Relaxed structures from a DFT study of randomly placed S atoms on C sites in WC (P-6m2); 11.8 per 100 lattice sites, or 24% of the C sites

They can include metastable forms, forms that only their symmetry keeps from distorting, and reference structures, such as a clean host or a free molecule. Many lattices were held, and may come from another functional. Learned potentials proposed many of the starting structures, and made any amorphous part.

A periodic cell (78 C, 24 S and 102 W atoms), relaxed in PBEsol with the lattice free:
204
Lattice="8.932 0.0088 -8.7218 5.9679 10.3124 5.8176 7.4345 -7.7161 8.7204" pbc="T T T"
W 8.925 0.014 -8.69
W 6.018 0.037 -5.82
W 8.937 -0.005 -5.803
W 10.323 2.526 -5.823
C 7.482 -0.832 -4.369
C 8.921 1.668 -4.362
C 11.894 1.729 -4.354
S 10.45 4.293 -4.374
C 11.875 -3.441 -4.34
C 10.388 -0.874 -4.338
W 13.385 -2.658 -2.945
W 10.441 -2.56 -2.903
W 5.998 0.018 -2.922
W 8.939 -0.013 -2.917
W 11.839 0.034 -2.947
W 7.458 2.483 -2.88
W 10.421 2.486 -2.885
W 13.385 2.594 -2.911
W 8.936 5.149 -2.867
W 3.068 -0.019 -2.814
W 12 5.111 -2.808
W 13.479 7.805 -2.828
C 11.914 -3.439 -1.466
C 14.845 -3.447 -1.454
C 10.405 -0.866 -1.477
S 13.4 -0.877 -1.466
C 7.498 -0.834 -1.469
C 5.983 1.69 -1.464
C 8.922 1.658 -1.489
C 11.895 1.697 -1.484
C 14.9 1.754 -1.477
C 7.418 4.227 -1.473
C 10.434 4.255 -1.493
C 13.457 4.315 -1.454
C 11.988 6.952 -1.451
C 8.985 -3.396 -1.448
C 4.519 -0.821 -1.446
C 14.915 6.916 -1.426
C 13.445 9.489 -1.431
W 2.897 -0.028 -0.08
W 7.448 2.473 -0.052
W 10.344 2.51 -0.121
W 4.545 2.599 -0.052
W 13.459 2.558 -0.115
W 16.309 2.659 -0.059
W 8.907 5.027 -0.09
W 14.994 5.242 -0.053
W 11.937 5.269 -0.095
W 11.914 -5.114 -0.015
W 14.876 -5.137 -0.006
W 13.387 -2.658 0.021
W 10.441 -2.578 -0.021
W 7.618 -2.47 0.01
W 16.275 -2.527 0.015
W 11.818 -0.057 -0.022
W 6.039 0.024 -0.048
W 8.944 -0.003 -0.019
W 14.943 0.075 0.019
W 13.458 7.767 0.012
W 16.392 7.757 0.029
W 10.645 7.863 0.017
C 13.42 -5.99 1.425
C 16.342 -6.019 1.44
C 14.874 -3.451 1.42
C 8.987 -3.421 1.442
C 11.876 -3.436 1.416
C 17.826 -3.428 1.416
C 10.404 -0.899 1.433
C 13.37 -0.864 1.398
C 16.376 -0.84 1.398
C 5.989 1.722 1.446
C 8.918 1.691 1.442
S 11.891 1.724 1.42
C 14.887 1.778 1.436
S 17.858 1.757 1.421
C 4.492 4.272 1.449
S 10.456 4.257 1.434
S 13.475 4.357 1.415
C 16.396 4.373 1.45
S 5.962 -3.442 1.468
C 1.465 -0.849 1.487
S 4.441 -0.811 1.499
C 7.491 -0.822 1.457
S 3.007 1.727 1.459
S 7.355 4.233 1.477
S 8.944 6.866 1.474
C 11.999 6.924 1.452
C 14.957 6.912 1.458
C 10.526 9.525 1.457
W 14.893 -5.235 2.839
W 8.87 -5.1 2.848
W 11.991 -5.099 2.832
W 13.325 -2.61 2.77
W 16.363 -2.497 2.782
W 8.996 0.032 2.845
W 14.935 -0.006 2.786
W 3.041 5.102 2.8
W 7.541 -2.612 2.906
W 10.419 -2.585 2.888
W 11.802 -0.041 2.885
W 17.79 -0.017 2.896
W 5.958 0.103 2.919
W 16.376 2.73 2.899
W 17.878 5.192 2.919
W 13.52 7.795 2.852
W 10.543 7.88 2.87
W 4.386 -2.61 3.025
W 2.89 -0.032 3.028
W 7.44 2.48 2.982
W 10.334 2.522 3.021
W 4.547 2.623 2.97
W 13.384 2.609 2.95
W 19.349 2.699 3.027
W 8.916 5.027 3.031
W 5.881 5.184 2.994
W 11.928 5.167 2.961
W 14.98 5.245 2.959
W 7.275 7.75 2.975
S 10.447 -5.951 4.349
S 14.857 -3.457 4.318
C 11.916 -3.439 4.335
S 13.347 -0.886 4.313
C 16.369 -0.837 4.327
C 13.434 -6.003 4.359
C 5.939 -3.471 4.364
C 8.924 -3.446 4.356
S 19.374 -0.854 4.398
C 4.445 -0.843 4.394
S 7.479 -0.838 4.363
C 10.402 -0.838 4.361
C 8.918 1.695 4.412
C 11.845 1.719 4.383
S 14.925 1.741 4.395
C 5.943 1.752 4.391
C 17.888 1.802 4.359
C 20.863 1.77 4.408
C 4.478 4.287 4.4
C 7.419 4.266 4.428
C 10.397 4.252 4.422
C 13.411 4.329 4.373
C 16.415 4.378 4.38
C 19.364 4.359 4.39
C 5.934 6.887 4.434
S 8.889 6.891 4.385
S 12.004 6.929 4.409
C 7.408 9.457 4.384
W 10.48 -2.533 5.742
W 8.842 -5.174 5.816
W 5.924 -5.144 5.831
W 7.335 -2.616 5.813
W 14.885 -0.107 5.812
W 5.952 0.103 5.813
W 17.883 0.163 5.815
W 7.433 2.585 5.831
W 10.375 2.571 5.834
W 19.406 2.63 5.83
W 13.245 2.662 5.81
W 16.55 2.721 5.811
W 11.893 5.033 5.829
W 5.97 5.166 5.837
W 14.904 5.186 5.811
W 10.354 7.79 5.838
W 11.983 -5.108 5.851
W 13.319 -2.622 5.894
W 8.987 0.043 5.868
W 11.827 0.053 5.853
W 8.926 5.099 5.9
W 7.382 7.786 5.911
C 13.312 -0.875 7.249
S 14.897 1.777 7.228
C 13.384 4.348 7.243
C 7.399 -5.992 7.301
C 10.412 -5.992 7.267
S 8.941 -3.387 7.266
C 11.878 -3.43 7.269
C 10.417 -0.87 7.261
C 7.412 -0.834 7.255
S 16.455 -0.79 7.338
C 8.897 1.74 7.276
C 11.857 1.745 7.263
C 17.988 1.802 7.253
C 7.453 4.315 7.259
C 10.402 4.317 7.282
C 16.427 4.37 7.256
C 8.91 6.874 7.311
W 10.393 2.681 8.62
W 8.837 -5.183 8.722
W 13.299 -2.552 8.678
W 8.917 -0.072 8.659
W 11.862 -0.061 8.679
W 14.681 -0.07 8.725
W 16.576 2.617 8.662
W 13.331 2.742 8.675
W 8.936 5.177 8.747
W 10.472 -2.541 8.764
W 11.886 5.113 8.798
C 10.398 -0.859 10.161
C 13.303 -0.9 10.189
S 11.875 1.759 10.186
S 14.906 1.799 10.164
C 10.402 4.332 10.205
C 13.369 4.343 10.192
W 11.955 -0.022 11.648
W 13.386 2.679 11.749

A periodic cell (78 C, 24 S and 102 W atoms), relaxed in PBEsol with the lattice free:
204
Lattice="-5.9662 10.3141 -2.9053 -5.9534 0.009 11.6267 10.4189 7.7253 5.8194" pbc="T T T"
W -5.855 10.367 -2.831
C -4.432 9.454 -1.441
W -1.502 7.728 -0.011
W -4.395 7.778 -0.041
W -2.985 10.24 0.042
W -5.931 10.347 0.022
W -1.522 12.975 -0.013
W -1.405 2.541 0.143
W -2.959 5.261 0.12
C -1.507 9.424 1.44
S -0.045 11.978 1.428
C 0.032 1.732 1.51
C -1.453 4.296 1.484
C 1.464 4.272 1.482
C -2.96 6.922 1.477
C -0.024 6.857 1.471
C -7.409 9.527 1.463
C -4.473 9.475 1.451
S 1.44 9.468 1.47
C -3.017 12.044 1.466
S 1.41 14.581 1.52
W -2.991 10.234 2.846
W -1.472 2.573 2.939
W -2.951 5.081 2.876
W -0.012 5.152 2.926
W -1.428 7.749 2.858
W -4.465 7.847 2.922
W -8.88 10.343 2.924
W -5.947 10.347 2.913
W 4.413 12.93 2.878
W -1.526 12.987 2.897
W 1.419 2.615 2.97
W 2.938 5.076 2.968
W 1.408 7.682 3.024
W 4.484 7.679 3.025
W -0.102 10.259 3.02
W 2.968 10.36 3.039
W 1.541 12.733 2.968
W 3.143 15.482 2.974
C -1.464 4.269 4.35
C -6.007 12.038 4.342
C -1.569 14.659 4.336
C -2.925 1.716 4.354
C -0.02 1.724 4.372
C -4.406 4.275 4.369
C 1.442 4.309 4.374
C 4.398 4.323 4.358
C -0.014 6.85 4.383
C 2.944 6.844 4.391
C -5.952 6.918 4.382
S -2.969 6.87 4.364
C 5.902 6.873 4.399
C -1.513 9.382 4.37
C 1.478 9.416 4.409
C 4.445 9.441 4.42
S 7.465 9.449 4.432
C -7.419 9.517 4.387
C -4.505 9.46 4.364
S -3.034 12.001 4.36
C -0.008 12.004 4.38
C 3.014 11.997 4.398
S 5.968 12.075 4.39
S 1.434 14.642 4.374
C 4.514 14.622 4.385
C 3.025 17.253 4.389
W -4.351 2.525 5.803
W -1.478 2.569 5.814
W 1.404 2.618 5.763
W -2.871 5.094 5.812
W -6.009 5.21 5.767
W -0.013 5.151 5.808
W 2.919 5.159 5.808
W 5.76 5.254 5.822
W 1.48 7.704 5.822
W 4.427 7.739 5.832
W -7.43 7.777 5.829
W -2.999 10.098 5.796
W -0.024 10.218 5.78
W -8.891 10.336 5.824
W -5.959 10.331 5.807
W 2.967 10.276 5.844
W 1.564 12.737 5.783
W 4.392 12.848 5.845
W -4.666 12.972 5.782
W -1.412 13.028 5.758
W -0.179 15.59 5.823
W 3.073 15.636 5.783
W -1.419 7.725 5.86
W 7.383 7.686 5.947
W -4.548 7.76 5.859
W 5.871 10.265 5.939
C 1.421 4.311 7.234
C -5.997 6.901 7.247
C 1.469 9.409 7.242
C -6.008 12.029 7.243
S -3.063 11.988 7.174
C -1.558 14.645 7.246
S 1.503 14.657 7.233
C -2.935 1.705 7.276
S -4.483 4.291 7.254
C -1.45 4.273 7.257
C 0.009 6.842 7.25
C -2.961 6.852 7.26
C 2.942 6.859 7.252
C 5.926 6.9 7.281
C -4.509 9.443 7.261
C -1.496 9.395 7.257
C 4.428 9.448 7.287
C 7.463 9.433 7.32
C -10.378 9.476 7.287
C -7.429 9.464 7.254
S 0.014 11.991 7.308
C 3.009 11.988 7.301
C 5.95 12.021 7.302
S 4.482 14.61 7.318
W 2.914 5.083 8.644
W -1.447 7.73 8.65
W 1.422 7.738 8.644
W 4.517 7.721 8.623
W -4.555 7.766 8.647
W -1.5 2.567 8.706
W -2.885 5.092 8.702
W -0.014 5.162 8.696
W -5.957 5.264 8.723
W -7.446 7.761 8.707
W -0.011 10.139 8.72
W -8.917 10.244 8.662
W -2.996 10.217 8.73
W -5.98 10.316 8.683
W 2.878 10.338 8.672
W 6.041 10.341 8.698
W -4.582 12.911 8.725
W -1.609 12.927 8.706
W -3.099 15.336 8.669
W 0.022 15.589 8.737
W -4.431 2.518 8.773
W 7.474 7.752 8.756
W 4.5 12.793 8.798
W 1.668 12.922 8.791
W 2.985 15.581 8.848
C 1.407 4.288 10.144
C -6 6.9 10.15
S -3.015 6.859 10.149
C -0.002 6.861 10.129
C -7.485 9.43 10.128
C -4.526 9.445 10.104
C -1.485 9.417 10.143
S 4.446 9.495 10.148
C -6.004 12.035 10.124
C -3.022 12.013 10.106
C -5.908 1.724 10.188
C -2.952 1.713 10.177
S -7.428 4.303 10.204
C -4.454 4.295 10.158
C -1.471 4.272 10.153
C -8.912 6.918 10.173
S 2.974 6.876 10.154
C 6.002 6.926 10.174
C 1.472 9.447 10.161
S -8.972 12.022 10.163
S 0.008 12.04 10.183
C 2.992 12.031 10.217
C -4.548 14.593 10.162
S -1.437 14.629 10.223
C 1.533 14.672 10.215
C 0.096 17.221 10.208
W -6.055 10.268 11.488
W -3.014 10.367 11.503
W -4.444 12.841 11.513
W -4.529 2.629 11.585
W -1.442 2.601 11.556
W -2.98 4.986 11.621
W -0.026 5.158 11.601
W -4.648 7.74 11.566
W -1.375 7.712 11.561
W 1.358 7.806 11.601
W 0.061 10.281 11.631
W -3.014 15.394 11.648
W -5.885 5.198 11.695
W 4.653 7.741 11.672
W 2.912 10.363 11.677
W -1.563 12.839 11.733
W 1.562 12.96 11.687
W 0.095 15.536 11.707
C -1.499 4.289 13.064
S -3.015 6.843 13.074
C -0.042 6.851 13.061
S 2.977 6.897 13.054
S -1.543 9.456 13.088
C 1.489 9.466 13.085
C 4.541 9.458 13.071
C -3.001 12.005 13.083
C 0.011 12.064 13.09
C 2.996 12.068 13.082
C -1.446 14.624 13.112
C 1.516 14.666 13.085
W -0.098 5.19 14.482
W 1.32 7.733 14.5
W 4.646 7.811 14.547
W 0.012 10.333 14.508
W 3.079 10.259 14.454
W 1.501 12.998 14.45
W 0.024 15.477 14.554
S 3.008 6.938 16.003

A periodic cell (78 C, 24 S and 102 W atoms), relaxed in PBEsol with the lattice free:
204
Lattice="-7.4358 7.72 5.8125 -10.4358 -7.7438 -2.9076 1.4804 -7.7289 11.6284" pbc="T T T"
S -10.425 -6.05 -1.474
C -7.435 -5.98 -1.427
W -10.411 -7.897 -0.041
W -5.935 -5.153 0.021
W -8.797 -5.067 0
W -11.914 -4.995 -0.01
W -7.415 -2.651 -0.05
W -4.488 -2.587 -0.004
S -10.39 -6.019 1.438
C -5.921 -3.47 1.45
S -7.369 -0.865 1.433
C -4.485 -0.905 1.414
C -1.534 -0.929 1.425
C -8.958 -8.612 1.456
C -7.389 -5.988 1.459
C -3.022 -3.457 1.465
S -14.954 -3.449 1.48
C -11.881 -3.427 1.485
C -8.88 -3.436 1.478
C -10.372 -0.882 1.476
W -9.066 -10.37 2.796
W -3.07 -0.163 2.834
W -7.398 2.503 2.806
W -4.613 2.564 2.837
W -7.358 -7.686 2.861
W -8.827 -5.196 2.911
W -5.921 -5.164 2.903
W -1.518 -2.701 2.853
W -7.334 -2.635 2.905
W -4.464 -2.608 2.9
W -10.472 -2.54 2.872
W -8.963 -0.061 2.922
W -11.754 0.096 2.949
W -10.458 -7.761 2.962
W -11.908 -5.103 3.009
W -13.354 -2.704 2.991
W -15.088 -0.015 2.989
W -5.878 0.017 2.969
C -5.94 -8.564 4.338
C -7.384 -6.036 4.347
C -2.983 -3.478 4.346
C -5.891 -3.447 4.345
C -11.952 -8.651 4.376
S -8.878 -8.617 4.376
C -13.435 -6.034 4.386
C -10.408 -6.027 4.352
C -4.454 -6.018 4.35
C -14.932 -3.464 4.415
C -11.919 -3.429 4.396
S -8.935 -3.41 4.401
S -1.541 -0.956 4.381
C -16.427 -0.9 4.406
C -7.4 -0.86 4.361
C -4.485 -0.915 4.375
S -13.387 -0.828 4.424
C -10.407 -0.834 4.392
S -8.935 1.708 4.41
C -5.973 1.69 4.388
S -3.012 1.683 4.377
C -11.878 1.759 4.405
C -10.457 4.311 4.373
S -7.478 4.274 4.355
W -4.448 -7.817 5.749
W -5.994 -5.114 5.746
W -2.924 -5.142 5.743
W -10.441 -7.679 5.804
W -8.895 -5.327 5.796
W -15.013 -5.144 5.776
W -11.827 -5.108 5.766
W -16.421 -2.616 5.824
W -4.444 -2.613 5.804
W -10.589 -2.459 5.822
W -7.249 -2.483 5.801
W -5.961 -0.014 5.833
W -9.044 -10.363 5.916
W -5.975 -10.234 5.941
W -7.328 -7.694 5.862
W -13.447 -2.672 5.866
W -1.506 -2.702 5.859
W -8.909 -0.087 5.892
W -3.073 -0.075 5.914
W -14.967 0.047 5.884
W -11.825 0.076 5.896
W -7.387 2.515 5.943
W -4.542 2.519 5.938
W -10.485 2.618 5.889
W -9.024 5.153 5.852
W -5.995 5.203 5.937
C -9.02 -13.788 7.249
C -10.476 -11.211 7.244
S -13.436 -6.03 7.195
C -10.376 -6.017 7.219
S -4.451 -6.045 7.23
C -1.501 -6.021 7.248
C -14.971 -3.463 7.239
C -11.92 -3.393 7.25
S -8.895 -3.378 7.179
C -13.387 -0.821 7.248
C -7.492 -11.151 7.301
S -11.944 -8.656 7.258
C -8.889 -8.612 7.258
C -5.915 -8.6 7.299
C -2.98 -8.583 7.275
C -7.393 -6.015 7.252
C -2.988 -3.481 7.251
C -0.025 -3.49 7.26
C -5.914 -3.414 7.252
C -7.408 -0.854 7.295
C -4.528 -0.913 7.268
C -10.415 -0.812 7.301
C -11.901 1.729 7.301
C -8.94 1.687 7.295
C -5.987 1.66 7.318
C -7.464 4.254 7.285
W -10.442 -12.855 8.588
W -11.815 -5.091 8.617
W -13.421 -2.489 8.616
W -3.075 -0.085 8.623
W -7.464 -12.78 8.737
W -11.947 -10.495 8.694
W -8.947 -10.312 8.724
W -5.952 -10.312 8.747
W -13.635 -7.849 8.701
W -7.405 -7.824 8.675
W -10.238 -7.743 8.66
W -1.524 -7.726 8.692
W -15.096 -5.191 8.653
W -0.04 -5.191 8.688
W -8.898 -5.131 8.653
W -5.935 -5.051 8.698
W -2.928 -5.137 8.735
W -1.507 -2.68 8.652
W -4.47 -2.596 8.704
W -10.391 -2.468 8.725
W -11.896 0.011 8.727
W -8.922 0.006 8.738
W -5.983 -0.021 8.728
W -10.422 2.544 8.728
W -7.474 2.535 8.736
W -4.461 -7.812 8.758
W -7.368 -2.529 8.771
C -10.396 -11.167 10.136
S -11.897 -8.609 10.14
C -4.469 -6 10.122
C -1.51 -6.039 10.13
C -3.001 -3.457 10.133
C -4.548 -0.908 10.134
C -7.494 4.222 10.147
C -4.457 -11.159 10.185
C -7.438 -11.137 10.176
C -8.883 -8.646 10.163
C -5.942 -8.622 10.174
C -2.982 -8.615 10.152
S -13.439 -5.995 10.163
S -10.358 -5.995 10.203
S -7.404 -6.015 10.182
S -14.929 -3.414 10.169
C -8.898 -3.382 10.171
C -5.937 -3.417 10.175
S -11.911 -3.348 10.199
C -10.382 -0.836 10.172
C -7.458 -0.85 10.182
C -8.932 1.686 10.16
C -6.033 1.683 10.15
W -1.521 -7.825 11.537
W -4.387 -7.697 11.548
W -3.062 -5.13 11.529
W -11.857 -10.428 11.582
W -8.913 -10.317 11.627
W -13.626 -7.855 11.624
W -7.488 -7.792 11.628
W -7.44 -2.564 11.621
W -4.501 -2.593 11.589
W -8.939 0.002 11.623
W -6.018 -0.021 11.608
W -7.476 2.532 11.612
W -10.254 -7.748 11.697
W -15.085 -5.194 11.678
W -5.89 -5.12 11.658
W -8.894 -5.048 11.746
W -10.34 -2.516 11.696
W -11.81 -5.079 11.755
C -4.467 -6.042 13.027
S -1.515 -6.032 13.011
C -3.028 -3.464 13.023
C -5.983 -3.425 13.049
C -4.595 -0.893 13.037
C -15.004 -8.641 13.087
S -11.921 -8.591 13.138
S -13.409 -6.013 13.116
C -7.443 -6.016 13.097
C -11.883 -3.4 13.144
C -8.932 -3.382 13.105
C -7.479 -0.854 13.057
C -6.034 1.672 13.069
C -10.366 -5.967 13.152
W -4.52 -2.527 14.413
W -8.975 -5.083 14.531
W -7.529 -2.535 14.477
W -6.027 -0.026 14.51
W -11.84 -5.116 14.628
W -10.427 -2.569 14.551
C -7.502 -0.888 15.945
W -6.02 -0.112 17.376
